Relaxed point defects in CdGa4As4S (R3m)

Each is one defect in a periodic cell, named by the atoms that it adds and removes. Nearby atoms may have rearranged, and its site needn't be the most stable one. Unless it was free, the lattice is the bulk crystal's, which may come from another functional.

Ga in place of one S atom (As28Cd7Ga29S6, charge +2, atomic moments summing to 0.5 μB), relaxed in r2SCAN:
70
Lattice="-8.0399 -6.9628 0 2.01 -10.4441 0 0 -2.3209 16.5876" pbc="T T T"
Cd -5.983 -10.18 0.084
Cd -3.634 -13.82 0.208
Cd -0.373 -6.893 0.2
As -6.047 -17.431 2.521
As -2.011 -10.431 2.504
As -4.064 -6.957 2.503
As -2.029 -3.487 2.526
As -6.038 -10.478 2.599
As -4.021 -13.927 2.686
As -0.032 -6.972 2.678
Ga -6.035 -15.144 3.35
Ga -0.012 -11.616 3.331
Ga -6.037 -8.133 3.347
Ga -3.987 -11.586 3.376
Ga -2.072 -8.146 3.354
Ga -3.983 -4.677 3.38
Ga -0.031 -4.637 3.375
As -6.038 -15.105 5.796
As -4.017 -11.601 5.821
As -0.011 -11.611 5.78
As -6.049 -8.128 5.796
As -2.043 -8.128 5.8
As -4.008 -4.655 5.819
As -0.01 -4.657 5.809
Ga -4.005 -16.258 6.586
Ga -6.021 -12.786 6.583
Ga -1.998 -12.782 6.596
Ga -4.033 -9.29 6.607
Ga -0.014 -9.298 6.57
Ga -1.999 -5.827 6.614
Ga -0.008 -2.345 6.574
As -4.006 -16.267 9.034
As -6.028 -12.794 9.049
As -0.018 -9.305 9.026
As 0 -2.372 9.02
As -2.013 -12.798 9.058
As -4.022 -9.31 9.06
As -2.003 -5.835 9.076
Ga -6.022 -17.452 9.702
Ga -4.019 -13.963 9.847
Ga -6.02 -10.48 9.836
Ga -2.002 -10.484 9.838
Ga -4.008 -6.997 9.842
Ga -2 -3.516 9.84
Ga 0.026 -7.007 9.85
As -6.026 -17.508 12.143
As -4.029 -13.983 12.334
As -6.03 -10.491 12.308
As -2.024 -10.495 12.306
As -4.007 -6.99 12.313
As 0.015 -7.033 12.343
As -1.993 -3.543 12.315
Ga -6.007 -15.237 13.025
Ga 0.021 -11.652 12.992
Ga -6.021 -8.163 13.008
Ga -1.994 -15.122 13.083
Ga -4.025 -11.659 13.082
Ga -2.003 -8.183 13.08
Ga 0.032 -4.707 13.09
Ga -6.014 -16.365 15.332
S 0.168 -11.381 15.329
S -6.204 -7.902 15.342
S -1.955 -14.929 15.409
S -4.018 -11.554 15.409
S -2.1 -8.067 15.407
S 0.045 -4.677 15.414
Cd -1.94 -12.598 16.511
Cd -4.14 -9.201 16.497
Cd -1.996 -5.75 16.533
Cd -0.016 -2.364 16.536

Ga in place of one S atom (As28Cd7Ga29S6, charge -2, atomic moments summing to 0.5 μB), relaxed in r2SCAN:
70
Lattice="-8.0399 -6.9628 0 2.01 -10.4441 0 0 -2.3209 16.5876" pbc="T T T"
As -6.021 -17.387 2.493
As -2.013 -10.45 2.492
As -4.014 -6.976 2.525
As -1.984 -3.498 2.522
As -3.962 -13.957 2.577
As -6.027 -10.428 2.561
As -0.025 -6.973 2.573
Ga -6.008 -15.08 3.321
Ga -4.004 -11.628 3.313
Ga 0.022 -11.605 3.276
Ga -2.005 -8.152 3.342
Ga -6.022 -8.126 3.332
Ga -3.976 -4.664 3.354
Ga 0.036 -4.66 3.357
As -6.031 -15.085 5.795
As -4.011 -11.598 5.79
As 0.011 -11.593 5.753
As -6.04 -8.11 5.799
As -2.027 -8.13 5.81
As -4.001 -4.646 5.812
As -0.007 -4.647 5.812
Ga -4.007 -16.245 6.606
Ga -6.014 -12.767 6.6
Ga -1.978 -12.758 6.58
Ga -4.025 -9.289 6.614
Ga 0.005 -9.288 6.6
Ga -2.002 -5.814 6.624
Ga 0.005 -2.329 6.592
As -2 -12.741 9.034
As -0.001 -2.332 9.042
As -4.031 -16.243 9.057
As -6.033 -12.775 9.059
As -4.042 -9.284 9.074
As -0.009 -9.279 9.064
As -2.034 -5.797 9.07
Ga -6.028 -17.437 9.864
Ga -3.983 -13.918 9.855
Ga -6.033 -10.467 9.886
Ga -2.011 -10.439 9.889
Ga -4.032 -6.964 9.888
Ga -0.017 -6.956 9.878
Ga -2.008 -3.472 9.869
As -6.043 -17.396 12.291
As -4.038 -13.927 12.28
As -0.016 -13.895 12.323
As -6.042 -10.45 12.338
As -2.032 -10.443 12.349
As -0.028 -6.952 12.312
As -4.048 -6.947 12.339
Ga -2.018 -15.064 13.118
Ga -4.026 -11.642 13.14
Ga 0.013 -11.577 13.148
Ga -6.051 -8.128 13.129
Ga -2.023 -8.115 13.116
Ga -0.019 -4.64 13.12
Ga -6.049 -15.076 13.168
S -1.864 -15.075 15.409
S -4.128 -11.744 15.433
S -0.069 -11.447 15.442
S -5.966 -8.206 15.419
S -2.139 -8.145 15.413
S -0.028 -4.502 15.414
Ga -5.826 -15.231 15.469
Cd -2.02 -12.76 16.458
Cd 1.952 -12.599 16.469
Cd -4.043 -9.461 16.509
Cd -1.919 -5.84 16.499
Cd -3.892 -16.271 16.556
Cd -6.304 -12.996 16.552
Cd 0.044 -8.93 16.567

Ga in place of one As atom (As27Cd7Ga29S7, charge -2), relaxed in r2SCAN:
70
Lattice="-8.0399 -6.9628 0 2.01 -10.4441 0 0 -2.3209 16.5876" pbc="T T T"
As -6.041 -17.401 2.513
As -4.029 -13.923 2.513
As -6.04 -10.432 2.523
As -2.029 -10.447 2.527
As -4.023 -6.956 2.519
As -0.01 -6.965 2.5
As -2.013 -3.475 2.496
Ga -6.028 -15.088 3.326
Ga -4.026 -11.613 3.332
Ga 0.002 -11.608 3.326
Ga -6.028 -8.121 3.328
Ga -2.009 -8.126 3.325
Ga 0.004 -4.654 3.315
Ga -4.008 -4.637 3.319
As -6.035 -15.084 5.788
As -4.031 -11.604 5.794
As -0.005 -11.598 5.787
As -6.042 -8.116 5.788
As -2.024 -8.12 5.782
As -0.005 -4.652 5.777
As -4.016 -4.629 5.78
Ga -3.999 -16.241 6.605
Ga -6.026 -12.773 6.616
Ga -2.004 -12.763 6.61
Ga -4.024 -9.286 6.609
Ga -0.005 -9.277 6.607
Ga -2.005 -5.808 6.609
Ga 0.002 -2.34 6.602
As -4.032 -16.248 9.045
As 0.005 -9.283 9.047
As -0.008 -2.305 9.041
As -6.032 -12.763 9.073
As -2.013 -12.76 9.068
As -4.034 -9.287 9.067
As -2.017 -5.803 9.07
Ga -4.007 -13.942 9.894
Ga -6.048 -10.442 9.895
Ga -1.996 -10.434 9.89
Ga -4.029 -6.964 9.889
Ga 0.007 -6.975 9.895
Ga -1.991 -3.483 9.886
Ga -6.024 -17.41 9.975
As -0.051 -13.92 12.346
Ga -6.036 -17.4 12.353
As -4.015 -13.91 12.354
As -6.023 -10.447 12.355
As -2.01 -10.445 12.35
As -4.019 -7.014 12.35
As 0.033 -6.931 12.355
Ga -5.999 -15.169 13.104
Ga -2.014 -15.138 13.078
Ga -4.002 -11.603 13.088
Ga 0.079 -11.574 13.101
Ga -6.108 -8.099 13.108
Ga -1.965 -8.118 13.073
Ga -0.019 -4.619 13.065
S -2.027 -15.112 15.415
S -4.018 -11.6 15.422
S -1.981 -8.119 15.411
S -0.011 -4.612 15.406
S -6.023 -15.023 15.471
S -0.058 -11.636 15.468
S -5.986 -8.155 15.469
Cd -4.049 -16.267 16.493
Cd -2.042 -12.804 16.519
Cd -6.044 -12.72 16.513
Cd 2.002 -12.733 16.491
Cd -3.974 -9.29 16.51
Cd 0.034 -9.301 16.477
Cd -2.005 -5.798 16.479

Ga in place of one As atom (As27Cd7Ga29S7, charge -1, atomic moments summing to 0.6 μB), relaxed in r2SCAN:
70
Lattice="-8.0399 -6.9628 0 2.01 -10.4441 0 0 -2.3209 16.5876" pbc="T T T"
As -6.042 -17.402 2.518
As -4.026 -13.923 2.521
As -6.04 -10.435 2.531
As -2.027 -10.444 2.533
As -4.024 -6.958 2.522
As -0.01 -6.965 2.522
As -2.014 -3.477 2.504
Ga -6.025 -15.089 3.328
Ga -4.024 -11.613 3.331
Ga 0.001 -11.61 3.325
Ga -6.028 -8.121 3.326
Ga -2.012 -8.125 3.328
Ga 0.002 -4.652 3.319
Ga -4.008 -4.64 3.321
As -6.037 -15.087 5.789
As -4.031 -11.603 5.793
As -0.008 -11.602 5.785
As -6.041 -8.118 5.784
As -2.023 -8.121 5.785
As -0.006 -4.651 5.776
As -4.017 -4.634 5.781
Ga -4.002 -16.245 6.591
Ga -6.026 -12.773 6.6
Ga -2.008 -12.768 6.6
Ga -4.023 -9.285 6.6
Ga -0.007 -9.284 6.596
Ga -2.003 -5.807 6.6
Ga 0.003 -2.34 6.585
As -4.028 -16.26 9.032
As -0.002 -9.287 9.039
As 0 -2.317 9.025
As -6.033 -12.765 9.062
As -2.017 -12.773 9.065
As -4.032 -9.284 9.06
As -2.014 -5.799 9.065
Ga -6.031 -17.421 9.916
Ga -4.019 -13.958 9.865
Ga -6.039 -10.443 9.879
Ga -2.003 -10.446 9.861
Ga -4.021 -6.964 9.874
Ga 0.008 -6.978 9.868
Ga -1.986 -3.477 9.867
Ga -6.004 -17.429 12.294
As -4.04 -13.971 12.336
As 0 -13.872 12.336
As -2.04 -10.455 12.33
As -6.021 -10.427 12.345
As -3.99 -6.975 12.34
As 0.015 -6.947 12.338
Ga -1.993 -15.095 13.098
Ga -4.041 -11.637 13.102
Ga -6.064 -8.059 13.135
Ga -1.985 -8.124 13.098
Ga -0.001 -4.611 13.097
Ga -6.064 -15.153 13.176
Ga 0.019 -11.51 13.151
S -2.014 -15.099 15.417
S -4.02 -11.614 15.417
S -1.983 -8.123 15.418
S -0.007 -4.618 15.415
S -6.025 -15.043 15.491
S -0.041 -11.62 15.476
S -5.976 -8.15 15.473
Cd -6.022 -19.699 16.506
Cd -4.022 -16.27 16.512
Cd -2.039 -12.799 16.533
Cd -6.043 -12.716 16.532
Cd -3.97 -9.3 16.521
Cd 0.016 -9.296 16.518
Cd -2.004 -5.803 16.496

Ga in place of one Cd atom (As28Cd6Ga29S7, charge +1), relaxed in r2SCAN:
70
Lattice="-8.0399 -6.9628 0 2.01 -10.4441 0 0 -2.3209 16.5876" pbc="T T T"
As -6.032 -10.446 2.348
As -6.049 -17.401 2.522
As -4.031 -13.94 2.519
As -2.008 -10.434 2.524
As -4.021 -6.959 2.522
As -0.006 -6.966 2.529
As -2.03 -3.473 2.521
Ga -6.029 -15.093 3.337
Ga -4 -11.624 3.274
Ga 0.004 -11.609 3.336
Ga -6.03 -8.12 3.273
Ga -2.006 -8.126 3.336
Ga -4.017 -4.649 3.333
Ga -0.006 -4.643 3.273
As -6.041 -15.087 5.798
As -4.04 -11.593 5.755
As -0.009 -11.602 5.796
As -6.038 -8.137 5.754
As -2.015 -8.113 5.796
As -4.03 -4.636 5.792
As 0.01 -4.626 5.754
Ga -4.018 -16.261 6.582
Ga -6.025 -12.766 6.587
Ga -2.015 -12.763 6.591
Ga -4.016 -9.286 6.587
Ga -0.002 -9.29 6.605
Ga -1.995 -5.791 6.583
Ga 0.005 -2.32 6.595
As -4.023 -16.253 9.057
As -6.033 -12.761 9.059
As -2.01 -12.769 9.07
As -4.024 -9.283 9.059
As -0.013 -9.287 9.081
As -2.005 -5.795 9.058
As 0.003 -2.303 9.071
Ga -6.024 -17.394 9.89
Ga -4.014 -13.935 9.851
Ga -2.018 -10.458 9.884
Ga -6.022 -10.445 9.861
Ga -4.007 -6.965 9.858
Ga 0.009 -6.968 9.861
Ga -1.984 -3.489 9.875
As -4.013 -13.925 12.333
As -6.029 -10.43 12.34
As -4.017 -6.955 12.33
As -0.01 -6.969 12.341
As -6.037 -17.377 12.376
As -2.032 -10.463 12.371
As -1.986 -3.484 12.364
Ga -1.986 -15.088 13.118
Ga -6.017 -15.047 13.139
Ga -4.047 -11.629 13.137
Ga 0.009 -11.609 13.133
Ga -6.02 -8.11 13.119
Ga -2.014 -8.139 13.121
Ga 0.046 -4.666 13.13
S -1.974 -15.075 15.427
S -0.002 -11.6 15.443
S -2.033 -8.154 15.43
S -6.05 -8.092 15.426
S -6.029 -14.924 15.513
S -4.172 -11.69 15.513
S 0.13 -4.725 15.506
Ga -6.041 -12.766 16.45
Cd -3.987 -16.221 16.529
Cd -2.011 -12.767 16.536
Cd -8.036 -9.281 16.532
Cd -4.063 -9.277 16.531
Cd -0.011 -9.278 16.538
Cd -2.008 -5.842 16.531

S in place of one As atom (As63Cd16Ga64S17, charge +1), relaxed in r2SCAN:
160
Lattice="-16.0798 0 0 -8.0399 -13.9255 0 -8.0399 4.6418 16.5876" pbc="T T T"
As -22.115 -10.466 2.503
As -10.062 -10.46 2.504
As -18.092 -10.443 2.515
As -14.077 -10.446 2.516
As -20.104 -6.962 2.513
As -16.086 -6.97 2.515
As -12.069 -6.963 2.515
As -8.042 -6.964 2.515
As -18.07 -3.473 2.504
As -14.097 -3.48 2.503
As -10.055 -3.483 2.513
As -6.032 -3.484 2.515
S -16.078 0 2.541
As -12.077 0.023 2.502
As -8.049 0.002 2.514
As -4.013 0.012 2.504
Ga -24.13 -11.568 3.336
Ga -20.096 -11.589 3.337
Ga -16.087 -11.606 3.327
Ga -12.076 -11.602 3.335
Ga -22.121 -8.124 3.322
Ga -18.098 -8.121 3.328
Ga -14.076 -8.125 3.328
Ga -10.05 -8.119 3.322
Ga -16.085 -4.659 3.336
Ga -20.105 -4.634 3.322
Ga -12.061 -4.634 3.324
Ga -8.045 -4.642 3.325
Ga -18.125 -1.176 3.337
Ga -14.029 -1.185 3.338
Ga -10.061 -1.167 3.322
Ga -6.036 -1.169 3.324
As -24.123 -11.623 5.785
As -20.1 -11.599 5.794
As -16.086 -11.602 5.79
As -12.068 -11.6 5.793
As -22.118 -8.12 5.782
As -18.095 -8.118 5.79
As -14.073 -8.121 5.79
As -10.054 -8.121 5.782
As -20.105 -4.637 5.782
As -16.083 -4.644 5.794
As -12.063 -4.639 5.783
As -8.045 -4.64 5.787
As -10.057 -1.158 5.782
As -6.033 -1.158 5.783
As -18.075 -1.15 5.786
As -14.092 -1.148 5.785
Ga -24.127 -9.279 6.578
Ga -20.107 -9.274 6.589
Ga -16.086 -9.279 6.59
Ga -12.064 -9.277 6.593
Ga -22.116 -5.798 6.589
Ga -18.1 -5.798 6.591
Ga -14.07 -5.8 6.591
Ga -10.054 -5.799 6.589
Ga -20.106 -2.318 6.579
Ga -16.084 -2.33 6.599
Ga -12.063 -2.319 6.576
Ga -8.046 -2.317 6.587
Ga -18.104 1.169 6.594
Ga -14.064 1.17 6.596
Ga -10.053 1.16 6.593
Ga -6.039 1.161 6.591
As -24.115 -9.289 9.041
As -20.094 -2.321 9.042
As -12.058 -2.321 9.039
As -8.036 -2.318 9.05
As -20.093 -9.285 9.051
As -16.076 -9.286 9.053
As -12.058 -9.286 9.055
As -22.101 -5.806 9.053
As -18.084 -5.805 9.054
As -14.066 -5.806 9.054
As -10.049 -5.806 9.052
As -16.075 -2.323 9.056
As -18.086 1.158 9.051
As -14.065 1.159 9.053
As -10.045 1.161 9.055
As -6.028 1.16 9.054
Ga -24.115 -6.964 9.847
Ga -22.106 -3.483 9.847
Ga -10.046 -3.483 9.847
Ga -26.125 -10.444 9.852
Ga -22.105 -10.443 9.852
Ga -18.083 -10.444 9.861
Ga -14.068 -10.445 9.861
Ga -20.091 -6.966 9.861
Ga -16.075 -6.967 9.861
Ga -12.059 -6.967 9.863
Ga -18.088 -3.484 9.853
Ga -14.063 -3.484 9.852
Ga -20.097 -0.002 9.852
Ga -16.075 -0.001 9.857
Ga -12.054 -0.004 9.852
Ga -8.036 0.002 9.863
As -26.123 -10.444 12.317
As -22.106 -10.446 12.317
As -18.084 -10.444 12.333
As -14.067 -10.445 12.332
As -24.114 -6.966 12.313
As -20.091 -6.966 12.332
As -16.076 -6.967 12.333
As -12.061 -6.967 12.333
As -22.103 -3.481 12.313
As -18.086 -3.481 12.318
As -14.065 -3.482 12.317
As -10.046 -3.483 12.313
As -20.095 -0.002 12.317
As -16.075 -0.001 12.321
As -12.056 -0.004 12.316
As -8.036 0.006 12.334
Ga -26.124 -8.123 13.106
Ga -22.107 -8.125 13.106
Ga -18.082 -8.127 13.13
Ga -14.073 -8.128 13.129
Ga -24.115 -4.643 13.097
Ga -20.096 -4.64 13.106
Ga -16.076 -4.64 13.104
Ga -12.056 -4.641 13.106
Ga -22.105 -1.161 13.106
Ga -18.086 -1.16 13.109
Ga -14.066 -1.162 13.11
Ga -10.047 -1.163 13.106
Ga -20.092 2.32 13.103
Ga -16.075 2.321 13.109
Ga -12.059 2.317 13.104
Ga -8.036 2.329 13.13
S -26.125 -8.115 15.413
S -22.116 -8.118 15.413
S -28.136 -4.637 15.413
S -24.12 -4.639 15.404
S -20.108 -4.637 15.413
S -16.083 -4.634 15.412
S -26.13 -1.165 15.413
S -22.111 -1.163 15.413
S -18.093 -1.158 15.414
S -14.071 -1.16 15.415
S -20.094 2.322 15.411
S -16.08 2.325 15.414
S -12.066 2.318 15.412
S -30.158 -8.124 15.457
S -18.085 -8.126 15.458
S -24.12 2.333 15.458
Cd -28.12 -9.288 16.496
Cd -24.122 -9.283 16.51
Cd -20.125 -9.293 16.498
Cd -16.082 -9.281 16.513
Cd -26.127 -5.796 16.509
Cd -22.118 -5.799 16.51
Cd -18.097 -5.779 16.498
Cd -14.07 -5.778 16.497
Cd -24.121 -2.326 16.508
Cd -20.101 -2.319 16.51
Cd -16.083 -2.314 16.509
Cd -12.063 -2.319 16.51
Cd -22.093 1.149 16.496
Cd -10.068 1.147 16.497
Cd -18.086 1.159 16.508
Cd -14.077 1.157 16.509

As in place of one Ga atom (As65Cd16Ga63S16, charge +2), relaxed in r2SCAN:
160
Lattice="-16.0798 0 0 -8.0399 -13.9255 0 -8.0399 4.6418 16.5876" pbc="T T T"
As -22.124 -10.445 2.523
As -18.089 -10.441 2.524
As -14.074 -10.443 2.523
As -10.046 -10.446 2.525
As -20.079 -6.976 2.518
As -16.08 -6.968 2.524
As -12.078 -6.975 2.518
As -8.035 -6.99 2.536
As -18.104 -3.479 2.524
As -14.068 -3.479 2.527
As -10.074 -3.462 2.536
As -6.019 -3.475 2.536
As -16.088 -0.004 2.529
As -12.071 -0.009 2.522
As -8.046 0.028 2.518
As -4.027 -0.017 2.523
Ga -24.124 -11.613 3.345
Ga -20.088 -11.595 3.341
Ga -16.08 -11.581 3.347
Ga -12.075 -11.605 3.336
Ga -18.071 -8.132 3.348
Ga -14.085 -8.136 3.346
Ga -16.084 -4.658 3.338
As -8.048 -4.645 3.343
Ga -18.093 -1.164 3.345
Ga -14.079 -1.163 3.345
Ga -22.039 -8.14 3.378
Ga -10.112 -8.14 3.374
Ga -20.059 -4.694 3.376
Ga -12.105 -4.691 3.375
Ga -10.035 -1.09 3.376
Ga -6.059 -1.1 3.373
As -24.125 -11.612 5.803
As -20.104 -11.605 5.801
As -16.082 -11.595 5.807
As -12.063 -11.605 5.797
As -22.105 -8.146 5.821
As -18.087 -8.123 5.807
As -14.075 -8.124 5.806
As -10.055 -8.145 5.817
As -20.082 -4.634 5.819
As -16.081 -4.638 5.799
As -12.081 -4.634 5.818
As -8.043 -4.641 5.823
As -18.09 -1.156 5.803
As -14.08 -1.155 5.803
As -10.07 -1.144 5.819
As -6.02 -1.144 5.816
Ga -24.121 -9.304 6.62
Ga -20.079 -9.295 6.62
Ga -16.081 -9.28 6.62
Ga -12.079 -9.295 6.618
Ga -22.054 -5.836 6.6
Ga -18.071 -5.81 6.618
Ga -14.089 -5.811 6.617
Ga -10.107 -5.837 6.6
Ga -20.089 -2.309 6.619
Ga -16.084 -2.32 6.61
Ga -12.079 -2.311 6.619
Ga -8.043 -2.254 6.599
Ga -18.097 1.163 6.611
Ga -14.073 1.163 6.611
Ga -10.05 1.184 6.619
Ga -6.032 1.183 6.618
As -24.117 -9.292 9.076
As -20.094 -9.288 9.076
As -16.078 -9.283 9.083
As -12.061 -9.288 9.075
As -22.117 -5.797 9.06
As -18.084 -5.803 9.075
As -14.072 -5.804 9.075
As -10.037 -5.798 9.06
As -20.093 -2.317 9.075
As -16.079 -2.322 9.07
As -12.064 -2.318 9.075
As -8.038 -2.334 9.059
As -18.086 1.159 9.071
As -14.068 1.159 9.071
As -10.048 1.164 9.076
As -6.028 1.164 9.075
Ga -26.13 -10.449 9.878
Ga -22.102 -10.45 9.877
Ga -18.085 -10.444 9.891
Ga -14.07 -10.443 9.89
Ga -24.116 -6.972 9.871
Ga -20.094 -6.965 9.866
Ga -16.078 -6.964 9.89
Ga -12.058 -6.965 9.865
Ga -22.099 -3.478 9.871
Ga -18.083 -3.483 9.878
Ga -14.072 -3.484 9.877
Ga -10.054 -3.479 9.872
Ga -20.096 0.005 9.878
Ga -16.076 -0.002 9.874
Ga -12.057 0.004 9.877
Ga -8.036 0 9.866
As -26.131 -10.442 12.342
As -22.105 -10.443 12.342
As -24.118 -6.96 12.333
As -20.101 -6.961 12.331
As -12.056 -6.96 12.331
As -22.11 -3.482 12.333
As -18.089 -3.483 12.343
As -14.069 -3.484 12.342
As -10.046 -3.482 12.333
As -20.1 0.003 12.343
As -16.078 0.001 12.341
As -12.056 0.002 12.342
As -8.038 -0.003 12.331
As -18.09 -10.445 12.354
As -14.067 -10.444 12.354
As -16.079 -6.96 12.354
Ga -26.127 -8.119 13.12
Ga -22.108 -8.12 13.12
Ga -18.091 -8.121 13.129
Ga -14.065 -8.12 13.128
Ga -24.117 -4.641 13.122
Ga -20.1 -4.643 13.12
Ga -16.078 -4.637 13.134
Ga -12.055 -4.642 13.119
Ga -22.109 -1.162 13.121
Ga -18.089 -1.161 13.112
Ga -14.065 -1.161 13.111
Ga -10.045 -1.162 13.12
Ga -20.095 2.32 13.135
Ga -16.077 2.325 13.111
Ga -12.061 2.318 13.135
Ga -8.038 2.318 13.129
S -30.153 -8.118 15.435
S -26.136 -8.115 15.426
S -22.11 -8.117 15.426
S -18.095 -8.12 15.436
S -28.139 -4.643 15.426
S -24.122 -4.639 15.425
S -20.104 -4.645 15.427
S -16.083 -4.626 15.45
S -26.123 -1.156 15.426
S -22.116 -1.157 15.427
S -18.105 -1.166 15.432
S -14.055 -1.168 15.431
S -24.122 2.323 15.435
S -16.082 2.341 15.43
S -12.073 2.316 15.45
S -20.093 2.319 15.45
Cd -28.143 -9.274 16.515
Cd -24.125 -9.256 16.51
Cd -20.107 -9.277 16.516
Cd -16.085 -9.282 16.522
Cd -26.128 -5.798 16.519
Cd -22.118 -5.799 16.518
Cd -18.099 -5.803 16.518
Cd -14.066 -5.8 16.515
Cd -24.121 -2.325 16.519
Cd -20.124 -2.333 16.51
Cd -16.081 -2.292 16.478
Cd -12.037 -2.331 16.509
Cd -14.096 1.148 16.477
Cd -22.119 1.157 16.519
Cd -18.072 1.151 16.478
Cd -10.048 1.158 16.518
